Relaxed structures from a DFT study of the aqueous cleavage of the Ti-O bond of TiF3-OTi(OH)3 (a cluster model of TiO2) by OH⁻; 3 further explicit waters, hydrolysis

They can include metastable forms and fragments. Learned potentials proposed many of the starting structures.

The reactants' complex (3 F, 10 H, 8 O and 2 Ti atoms, charge -1, singlet), relaxed in B3LYP-D4 in a continuum of water:
23
pbc="F F F"
O -0.935 1.865 -1.632
Ti -1.742 0.44 -0.704
O -1.186 -1.211 -1.45
O -3.394 0.583 -0.788
O -1.164 0.476 1.129
Ti 0.228 0.351 2.152
F 0.749 -1.428 2.266
F 0.908 2.025 2.48
F -0.491 0.26 3.846
O 1.569 2.51 -0.891
O 1.501 -1.516 -1.205
O 1.688 0.365 0.659
O -0.901 -3.097 0.696
H -1.458 2.556 -2.064
H -1.748 -1.726 -2.049
H 1.541 3.334 -0.382
H 0.634 2.359 -1.195
H 0.525 -1.483 -1.378
H 1.662 -2.404 -0.853
H 1.656 -0.387 -0.004
H 1.712 1.207 0.113
H -1.044 -2.471 -0.043
H -0.311 -2.606 1.297

The products' complex (3 F, 10 H, 8 O and 2 Ti atoms, charge -1, singlet), relaxed in B3LYP-D4 in a continuum of water:
23
pbc="F F F"
O 0.794 -0.418 -2.166
Ti -0.676 -1.448 -1.651
O -0.147 -2.335 -0.176
O -2.03 -0.34 -1.227
O -1.239 -2.54 -3
Ti -0.275 2.501 0.439
F -0.328 2.841 -1.397
F 0.813 2.735 1.938
F -1.157 4.11 0.796
O -1.41 1.302 0.79
O 2.171 -0.288 1.862
O 1.374 1.298 -0.159
O -0.496 -0.892 2.084
H 0.82 0.004 -3.039
H -0.294 -1.92 0.717
H -1.877 0.313 -0.483
H -0.933 -3.452 -3.132
H 1.258 -0.593 2.078
H 2.638 -1.082 1.561
H 1.74 0.716 0.562
H 1.198 0.702 -0.935
H -0.904 -0.072 1.695
H -1.039 -1.141 2.846
